Relaxed surfaces of PtRh2Mg2Bi (P4/nmm)

Miller indices refer to the conventional cell with roughly a = 4.2 Å, c = 12.2 Å. A slab's termination, or an adsorbate's site, needn't be the most stable one. Unless it was free, the lattice is the bulk crystal's, which may come from another functional.

A (001) slab (2 Bi, 4 Mg, 2 Pt and 4 Rh atoms), relaxed in RPBE:
12
Lattice="4.1576 0 0 0 4.1576 0 0 0 25.115" pbc="T T F"
Bi 1.039 1.039 7.149
Rh 3.118 1.039 8.898
Rh 1.039 3.118 8.898
Mg 3.118 3.118 10.672
Mg 1.039 1.039 10.762
Pt 3.118 1.039 12.557
Pt 1.039 3.118 12.557
Mg 1.039 1.039 14.443
Mg 3.118 3.118 14.353
Rh 3.118 1.039 16.217
Rh 1.039 3.118 16.217
Bi 3.118 3.118 17.966

A (001) slab with H added as an adsorbate (4 Bi, 1 H, 8 Mg, 4 Pt and 8 Rh atoms), relaxed in RPBE with the first 18 atoms held:
25
Lattice="4.1576 4.1576 0 -4.1576 4.1576 0 0 0 25.115" pbc="T T F"
Bi 1.039 1.039 5.899
Bi 1.039 5.197 5.899
Rh -1.039 1.039 7.648
Rh -3.118 3.118 7.648
Rh 1.039 3.118 7.648
Rh -1.039 5.197 7.648
Mg -1.039 3.118 9.422
Mg 3.118 3.118 9.422
Mg 1.039 1.039 9.512
Mg 1.039 5.197 9.512
Pt -1.039 1.039 11.307
Pt -3.118 3.118 11.307
Pt 1.039 3.118 11.307
Pt -1.039 5.197 11.307
Mg -1.039 3.118 13.103
Mg 3.118 3.118 13.103
Mg 1.039 1.039 13.193
Mg 1.039 5.197 13.193
Rh 1.039 3.117 15.023
Rh -1.041 5.196 15.023
Rh 3.109 5.195 14.985
Rh 1.038 7.266 14.985
H 1.34 1.34 15.238
Bi -1.062 3.096 16.744
Bi 3.148 3.148 16.75

A (001) slab with H added as an adsorbate (4 Bi, 1 H, 8 Mg, 4 Pt and 8 Rh atoms), relaxed in RPBE with the first 18 atoms held:
25
Lattice="4.1576 4.1576 0 -4.1576 4.1576 0 0 0 25.115" pbc="T T F"
Bi 1.039 1.039 5.899
Bi 1.039 5.197 5.899
Rh -1.039 1.039 7.648
Rh -3.118 3.118 7.648
Rh 1.039 3.118 7.648
Rh -1.039 5.197 7.648
Mg -1.039 3.118 9.422
Mg 3.118 3.118 9.422
Mg 1.039 1.039 9.512
Mg 1.039 5.197 9.512
Pt -1.039 1.039 11.307
Pt -3.118 3.118 11.307
Pt 1.039 3.118 11.307
Pt -1.039 5.197 11.307
Mg -1.039 3.118 13.103
Mg 3.118 3.118 13.103
Mg 1.039 1.039 13.193
Mg 1.039 5.197 13.193
Rh 1.043 3.075 15.013
Rh -3.114 3.161 15.013
Rh -1.018 5.197 15.034
Rh 3.087 5.197 14.99
H -2.805 5.197 15.242
Bi -1.032 3.09 16.752
Bi 3.125 3.147 16.752
